Relaxed structures from a DFT study of HfCl4 adsorbed on Pt(111), with a quarter layer of O in fcc hollows (2×2)

They can include metastable forms and reference structures, such as a clean host or a free molecule. Learned potentials proposed many of the starting structures, and made any amorphous part.

A slab (Cl4HfO4Pt64), relaxed in r2SCAN+rVV10 with the first 32 atoms held:
73
Lattice="11.1024 0 0 -5.5512 9.615 0 0 0 29" pbc="T T F"
Pt 0 1.603 5
Pt 2.776 1.603 5
Pt 5.551 1.603 5
Pt 8.327 1.603 5
Pt -1.388 4.006 5
Pt 1.388 4.006 5
Pt 4.163 4.006 5
Pt 6.939 4.006 5
Pt -2.776 6.41 5
Pt 0 6.41 5
Pt 2.776 6.41 5
Pt 5.551 6.41 5
Pt -4.163 8.814 5
Pt -1.388 8.814 5
Pt 1.388 8.814 5
Pt 4.163 8.814 5
Pt 1.388 0.801 7.266
Pt 4.163 0.801 7.266
Pt 6.939 0.801 7.266
Pt 9.715 0.801 7.266
Pt 0 3.205 7.266
Pt 2.776 3.205 7.266
Pt 5.551 3.205 7.266
Pt 8.327 3.205 7.266
Pt -1.388 5.609 7.266
Pt 1.388 5.609 7.266
Pt 4.163 5.609 7.266
Pt 6.939 5.609 7.266
Pt -2.776 8.012 7.266
Pt 0 8.012 7.266
Pt 2.776 8.012 7.266
Pt 5.551 8.012 7.266
Pt 5.578 0.008 9.498
Pt 8.364 0.006 9.493
Pt 1.42 2.321 9.531
Pt -1.359 2.412 9.525
Pt 4.198 2.41 9.526
Pt -2.745 4.797 9.533
Pt 0.004 4.801 9.488
Pt 2.82 4.801 9.488
Pt 5.573 4.794 9.526
Pt -4.134 7.186 9.49
Pt 1.417 7.202 9.479
Pt -5.536 9.59 9.503
Pt -2.731 9.586 9.494
Pt 6.972 2.402 9.621
Pt -1.343 7.204 9.65
Pt 4.182 7.201 9.652
Pt 1.43 3.976 11.658
Pt -4.118 8.811 11.745
Pt 1.436 8.841 11.724
Pt 0.098 1.633 11.838
Pt 2.758 1.62 11.82
Pt 4.188 4.033 11.847
Pt 2.802 6.456 11.846
Pt 5.545 6.461 11.848
Pt 5.648 1.646 11.873
Pt 8.315 1.639 11.857
Pt -1.318 4.038 11.852
Pt 6.981 3.966 11.868
Pt -2.686 6.465 11.859
Pt 0.047 6.467 11.85
Pt -1.349 8.777 11.859
Pt 4.203 8.767 11.867
O 4.217 0.812 12.993
O 9.759 0.805 12.987
O 6.985 5.624 13.001
O 1.425 6.126 13.399
Cl -1.095 4.231 14.254
Cl 3.97 4.242 14.251
Hf 1.439 4.387 14.455
Cl 1.442 2 14.77
Cl 1.438 5.241 16.605

A slab (O4Pt64), relaxed in r2SCAN+rVV10 with the first 32 atoms held:
68
Lattice="11.1024 0 0 -5.5512 9.615 0 0 0 25" pbc="T T F"
Pt 0 1.603 5
Pt 2.776 1.603 5
Pt 5.551 1.603 5
Pt 8.327 1.603 5
Pt -1.388 4.006 5
Pt 1.388 4.006 5
Pt 4.163 4.006 5
Pt 6.939 4.006 5
Pt -2.776 6.41 5
Pt 0 6.41 5
Pt 2.776 6.41 5
Pt 5.551 6.41 5
Pt -4.163 8.814 5
Pt -1.388 8.814 5
Pt 1.388 8.814 5
Pt 4.163 8.814 5
Pt 1.388 0.801 7.266
Pt 4.163 0.801 7.266
Pt 6.939 0.801 7.266
Pt 9.715 0.801 7.266
Pt 0 3.205 7.266
Pt 2.776 3.205 7.266
Pt 5.551 3.205 7.266
Pt 8.327 3.205 7.266
Pt -1.388 5.609 7.266
Pt 1.388 5.609 7.266
Pt 4.163 5.609 7.266
Pt 6.939 5.609 7.266
Pt -2.776 8.012 7.266
Pt 0 8.012 7.266
Pt 2.776 8.012 7.266
Pt 5.551 8.012 7.266
Pt -1.335 2.382 9.498
Pt 4.221 2.369 9.513
Pt 0.047 4.785 9.491
Pt 5.604 4.773 9.498
Pt 8.343 4.771 9.529
Pt -4.114 7.186 9.484
Pt 1.446 7.165 9.497
Pt -5.506 9.594 9.514
Pt -2.722 9.591 9.498
Pt 0.053 9.611 9.545
Pt 2.837 9.586 9.5
Pt 1.435 2.377 9.605
Pt 6.995 2.351 9.605
Pt 2.846 4.765 9.561
Pt -1.306 7.199 9.575
Pt 4.19 7.196 9.575
Pt 1.492 8.714 11.727
Pt 2.783 1.586 11.827
Pt 8.37 1.602 11.797
Pt -1.302 3.991 11.757
Pt 4.185 4.008 11.769
Pt -2.714 6.377 11.808
Pt 0.007 6.41 11.842
Pt 5.677 6.37 11.778
Pt -4.087 8.75 11.758
Pt 5.722 1.475 11.909
Pt 0.123 1.588 11.875
Pt 1.421 3.905 11.867
Pt 7.122 4.082 11.893
Pt 2.939 6.42 11.889
Pt -1.351 8.669 11.853
Pt 4.259 8.687 11.866
O 4.173 0.704 12.99
O 9.783 0.757 12.982
O 5.637 3.251 12.953
O 1.456 5.577 12.979

A slab (Cl4HfO4Pt64), relaxed in rev-vdW-DF2 with the first 32 atoms held:
73
Lattice="11.1835 0 0 -5.5917 9.6852 0 0 0 29.2117" pbc="T T F"
Pt 0 1.615 5.037
Pt 2.796 1.615 5.037
Pt 5.591 1.615 5.037
Pt 8.388 1.615 5.037
Pt -1.398 4.035 5.037
Pt 1.398 4.035 5.037
Pt 4.193 4.035 5.037
Pt 6.99 4.035 5.037
Pt -2.796 6.457 5.037
Pt 0 6.457 5.037
Pt 2.796 6.457 5.037
Pt 5.592 6.457 5.037
Pt -4.193 8.878 5.037
Pt -1.398 8.878 5.037
Pt 1.398 8.878 5.037
Pt 4.193 8.878 5.037
Pt 1.398 0.807 7.319
Pt 4.193 0.807 7.319
Pt 6.99 0.807 7.319
Pt 9.786 0.807 7.319
Pt 0 3.228 7.319
Pt 2.796 3.228 7.319
Pt 5.592 3.228 7.319
Pt 8.388 3.228 7.319
Pt -1.398 5.65 7.319
Pt 1.398 5.65 7.319
Pt 4.193 5.65 7.319
Pt 6.99 5.65 7.319
Pt -2.796 8.07 7.319
Pt 0 8.07 7.319
Pt 2.796 8.07 7.319
Pt 5.592 8.07 7.319
Pt 4.222 2.399 9.55
Pt 1.435 7.225 9.549
Pt 0.036 9.652 9.544
Pt 2.845 9.657 9.548
Pt -1.37 2.426 9.585
Pt 7.028 2.375 9.643
Pt 0.009 4.808 9.583
Pt 2.813 4.819 9.562
Pt 5.633 4.836 9.603
Pt -4.167 7.221 9.61
Pt -1.354 7.244 9.646
Pt -5.566 9.669 9.566
Pt -2.772 9.661 9.55
Pt 1.427 2.395 9.678
Pt -2.777 4.842 9.696
Pt 4.221 7.242 9.667
Pt 4.224 3.994 11.81
Pt -4.144 8.839 11.818
Pt 1.463 8.825 11.808
Pt 0.1 1.588 11.938
Pt 2.792 1.601 11.927
Pt 5.677 1.581 11.861
Pt 8.381 1.562 11.873
Pt 1.452 3.938 11.941
Pt 7.002 3.971 11.94
Pt 2.899 6.45 11.903
Pt 0.016 6.465 11.872
Pt -1.338 8.8 11.858
Pt 4.243 8.767 11.91
Pt -1.34 3.98 11.963
Pt -2.754 6.412 12.035
Pt 5.658 6.404 12.01
O 4.25 0.769 13.066
O 9.838 0.754 13.078
O 1.454 5.612 13.072
O 6.779 3.609 13.913
Cl -1.277 3.98 14.408
Cl -2.353 7.223 14.369
Cl 5.55 6.467 14.455
Hf 7.63 5.04 14.791
Cl 7.445 4.677 17.077

A slab (Cl4HfO4Pt64), relaxed in vdW-DF2 with the first 32 atoms held:
73
Lattice="11.6431 0 0 -5.8215 10.0832 0 0 0 30.4123" pbc="T T F"
Pt 0 1.681 5.244
Pt 2.911 1.681 5.244
Pt 5.821 1.681 5.244
Pt 8.732 1.681 5.244
Pt -1.456 4.201 5.244
Pt 1.456 4.201 5.244
Pt 4.366 4.201 5.244
Pt 7.277 4.201 5.244
Pt -2.911 6.722 5.244
Pt 0 6.722 5.244
Pt 2.911 6.722 5.244
Pt 5.821 6.722 5.244
Pt -4.366 9.243 5.244
Pt -1.456 9.243 5.244
Pt 1.456 9.243 5.244
Pt 4.366 9.243 5.244
Pt 1.456 0.84 7.62
Pt 4.366 0.84 7.62
Pt 7.277 0.84 7.62
Pt 10.188 0.84 7.62
Pt 0 3.361 7.62
Pt 2.911 3.361 7.62
Pt 5.821 3.361 7.62
Pt 8.732 3.361 7.62
Pt -1.456 5.882 7.62
Pt 1.456 5.882 7.62
Pt 4.366 5.882 7.62
Pt 7.277 5.882 7.62
Pt -2.911 8.402 7.62
Pt 0 8.402 7.62
Pt 2.911 8.402 7.62
Pt 5.821 8.402 7.62
Pt 4.397 2.493 9.944
Pt 1.496 7.512 9.942
Pt 0.032 10.049 9.947
Pt 2.963 10.054 9.936
Pt -1.411 2.519 9.997
Pt 7.32 2.469 10.044
Pt -2.88 5.005 10.026
Pt 0.016 4.998 9.991
Pt 2.924 5.015 9.957
Pt 5.867 5.037 9.996
Pt -1.398 7.539 10.01
Pt 7.293 7.526 9.972
Pt -5.796 10.076 9.963
Pt -2.875 10.057 9.95
Pt 1.498 2.485 10.069
Pt 4.398 7.539 10.064
Pt 4.401 4.151 12.288
Pt -4.293 9.2 12.306
Pt 1.512 9.168 12.283
Pt 8.702 1.634 12.372
Pt 5.959 1.655 12.372
Pt 7.305 4.163 12.397
Pt -2.876 6.661 12.382
Pt -0.031 6.74 12.407
Pt 3.067 6.735 12.419
Pt -1.418 9.071 12.42
Pt 4.43 9.084 12.419
Pt 0.166 1.659 12.494
Pt 2.892 1.674 12.472
Pt 1.54 4.041 12.483
Pt -1.347 4.132 12.457
Pt 5.92 6.67 12.506
O 4.451 0.772 13.483
O 10.245 0.778 13.497
O 1.525 5.84 13.477
O 7.231 4.018 14.422
Cl -1.331 4.195 15.036
Cl 5.899 6.774 15.094
Cl -2.375 7.5 15.313
Hf 8.034 5.348 15.549
Cl 7.705 4.729 17.797

A slab (O4Pt64), relaxed in vdW-DF2 with the first 32 atoms held:
68
Lattice="11.6431 0 0 -5.8215 10.0832 0 0 0 30.4123" pbc="T T F"
Pt 0 1.681 5.244
Pt 2.911 1.681 5.244
Pt 5.821 1.681 5.244
Pt 8.732 1.681 5.244
Pt -1.456 4.201 5.244
Pt 1.456 4.201 5.244
Pt 4.366 4.201 5.244
Pt 7.277 4.201 5.244
Pt -2.911 6.722 5.244
Pt 0 6.722 5.244
Pt 2.911 6.722 5.244
Pt 5.821 6.722 5.244
Pt -4.366 9.243 5.244
Pt -1.456 9.243 5.244
Pt 1.456 9.243 5.244
Pt 4.366 9.243 5.244
Pt 1.456 0.84 7.62
Pt 4.366 0.84 7.62
Pt 7.277 0.84 7.62
Pt 10.188 0.84 7.62
Pt 0 3.361 7.62
Pt 2.911 3.361 7.62
Pt 5.821 3.361 7.62
Pt 8.732 3.361 7.62
Pt -1.456 5.882 7.62
Pt 1.456 5.882 7.62
Pt 4.366 5.882 7.62
Pt 7.277 5.882 7.62
Pt -2.911 8.402 7.62
Pt 0 8.402 7.62
Pt 2.911 8.402 7.62
Pt 5.821 8.402 7.62
Pt -4.312 7.534 9.929
Pt -1.386 2.496 9.951
Pt 4.457 2.462 10.002
Pt -2.885 4.998 9.979
Pt 0.07 5.019 9.955
Pt 2.995 4.986 10.032
Pt 5.884 4.976 9.959
Pt 1.528 7.495 9.95
Pt 4.402 7.533 10.035
Pt -1.359 7.553 10.036
Pt 2.978 10.049 9.962
Pt -5.779 10.063 9.979
Pt -2.838 10.064 9.954
Pt 0.072 10.077 10.028
Pt 1.523 2.486 10.056
Pt 7.343 2.458 10.089
Pt 8.792 1.703 12.338
Pt 4.389 4.149 12.336
Pt -1.33 4.201 12.313
Pt 5.974 6.647 12.33
Pt 1.584 9.053 12.281
Pt -4.279 9.164 12.309
Pt 2.929 1.686 12.404
Pt -2.84 6.674 12.374
Pt 0.191 1.662 12.498
Pt 1.503 4.046 12.476
Pt 7.523 4.287 12.517
Pt -0.027 6.744 12.471
Pt 3.166 6.705 12.529
Pt 4.489 9.049 12.487
Pt -1.434 9.061 12.455
Pt 6.197 1.362 12.798
O 10.27 0.79 13.499
O 5.934 3.352 13.462
O 1.541 5.834 13.501
O 4.359 0.728 13.55
